Relaxed structures from a DFT study of P at the Σ5 (310)[001] symmetric tilt grain boundary in fcc Cu

They can include metastable forms and reference structures, such as a clean host or a free molecule. Learned potentials proposed many of the starting structures, and made any amorphous part.

A bicrystal and its third vector (Cu159P), relaxed in r2SCAN:
160
Lattice="7.1513 5.6536 -0.0024 -7.1513 5.6536 -0.0023 -0.0003 -0.0097 23.1618" pbc="T T T"
Cu 0.893 0.912 0
Cu -4.469 4.729 0.003
Cu -0.891 4.726 -0.002
Cu 2.687 4.73 0
Cu -2.68 6.565 0
Cu 0.897 6.565 0
Cu 4.475 6.566 0
Cu -0.891 10.383 0
Cu -2.678 3.144 1.145
Cu 0.895 3.144 1.143
Cu -2.679 8.799 1.145
Cu 0.895 8.8 1.145
Cu -0.891 1.414 1.565
Cu -4.467 7.072 1.55
Cu -0.891 7.073 1.555
Cu 2.684 7.072 1.553
Cu -6.255 5.372 2.095
Cu -2.681 5.37 2.093
Cu 0.898 5.37 2.091
Cu 4.472 5.371 2.095
Cu -4.467 3.709 2.695
Cu -0.891 3.71 2.696
Cu 2.684 3.708 2.693
Cu -0.891 9.365 2.695
Cu 0.898 1.967 3.278
Cu -2.68 7.622 3.278
Cu 0.897 7.622 3.278
Cu 4.47 7.621 3.278
Cu -4.467 5.944 3.809
Cu -0.891 5.945 3.812
Cu 2.685 5.944 3.811
Cu 6.26 5.942 3.822
Cu -2.679 4.25 4.374
Cu 0.896 4.249 4.371
Cu 4.471 4.251 4.375
Cu 0.897 9.905 4.373
Cu -0.891 8.207 4.948
Cu -0.891 2.547 4.951
Cu 2.686 2.551 4.953
Cu 2.683 8.204 4.953
Cu 0.902 0.851 5.519
Cu -2.683 6.5 5.513
Cu 0.9 6.5 5.513
Cu 4.466 6.504 5.519
Cu -4.467 4.813 6.068
Cu -0.891 4.807 6.064
Cu 2.684 4.813 6.065
Cu -0.891 10.465 6.074
Cu -2.682 3.115 6.633
Cu 0.899 3.115 6.63
Cu -2.678 8.76 6.635
Cu 0.895 8.761 6.635
Cu -0.891 1.417 7.205
Cu -0.891 7.049 7.184
Cu -4.453 7.067 7.221
Cu 2.67 7.067 7.223
Cu -6.254 5.371 7.77
Cu -2.678 5.376 7.777
Cu 0.895 5.376 7.774
Cu 4.471 5.371 7.77
Cu -4.472 3.691 8.31
Cu -0.891 3.712 8.312
Cu 2.689 3.691 8.307
Cu -0.892 9.353 8.307
Cu 0.888 1.958 8.872
Cu -2.672 7.599 8.931
Cu 0.889 7.6 8.931
Cu 4.48 7.612 8.872
Cu -4.485 5.936 9.495
Cu 2.702 5.936 9.498
Cu -0.891 5.965 9.532
Cu 6.26 5.965 9.484
Cu 4.474 4.226 10.038
Cu -2.675 4.256 10.027
Cu 0.892 4.255 10.024
Cu 0.895 9.88 10.035
Cu -0.892 2.518 10.441
Cu 2.631 2.508 10.444
P -0.891 8.197 10.369
Cu 2.738 8.162 10.444
Cu 0.892 0.912 11.587
Cu -4.472 4.73 11.587
Cu -0.892 4.706 11.604
Cu 2.688 4.729 11.584
Cu -2.723 6.53 11.617
Cu 0.939 6.529 11.615
Cu 4.474 6.566 11.59
Cu -0.892 10.404 11.582
Cu -0.892 8.139 12.599
Cu -0.892 2.484 12.734
Cu 2.689 2.498 12.733
Cu 2.679 8.152 12.733
Cu -2.682 4.221 13.143
Cu 0.899 4.221 13.141
Cu 4.468 4.235 13.145
Cu 0.9 9.889 13.143
Cu -4.458 5.93 13.673
Cu -0.892 5.931 13.677
Cu 2.674 5.931 13.675
Cu 6.259 5.921 13.681
Cu 0.898 1.933 14.277
Cu -2.657 7.588 14.254
Cu 0.874 7.589 14.254
Cu 4.47 7.586 14.277
Cu -0.892 9.307 14.815
Cu -4.471 3.677 14.863
Cu -0.892 3.675 14.862
Cu 2.688 3.677 14.861
Cu -6.255 5.353 15.394
Cu -2.677 5.352 15.399
Cu 0.894 5.352 15.396
Cu 4.472 5.353 15.393
Cu -4.46 7.048 15.946
Cu 2.676 7.048 15.948
Cu -0.892 1.392 15.957
Cu -0.892 7.043 15.96
Cu -2.683 3.092 16.534
Cu 0.899 3.092 16.531
Cu -2.675 8.744 16.523
Cu 0.891 8.744 16.524
Cu -4.47 4.795 17.099
Cu -0.892 4.791 17.1
Cu 2.686 4.795 17.097
Cu -0.892 10.441 17.078
Cu 0.897 0.827 17.645
Cu -2.681 6.482 17.647
Cu 0.897 6.482 17.647
Cu 4.471 6.481 17.645
Cu -0.892 2.529 18.211
Cu 2.686 2.53 18.209
Cu -0.892 8.185 18.211
Cu 2.682 8.183 18.209
Cu -2.681 4.23 18.793
Cu 0.897 4.23 18.79
Cu 4.474 4.229 18.789
Cu 0.894 9.882 18.787
Cu -4.468 5.924 19.349
Cu 6.26 5.921 19.342
Cu -0.892 5.923 19.351
Cu 2.685 5.924 19.351
Cu 0.897 1.946 19.882
Cu -2.68 7.6 19.885
Cu 0.896 7.6 19.885
Cu 4.471 7.6 19.882
Cu -4.469 3.688 20.469
Cu -0.892 3.688 20.472
Cu 2.686 3.688 20.467
Cu -0.892 9.343 20.469
Cu -2.682 5.349 21.073
Cu 0.898 5.349 21.071
Cu -6.256 5.351 21.071
Cu 4.472 5.351 21.071
Cu -0.892 1.396 21.603
Cu -4.468 7.052 21.606
Cu -0.892 7.052 21.607
Cu 2.684 7.052 21.608
Cu -2.682 3.124 22.019
Cu 0.898 3.124 22.016
Cu -2.68 8.779 22.018
Cu 0.896 8.779 22.018
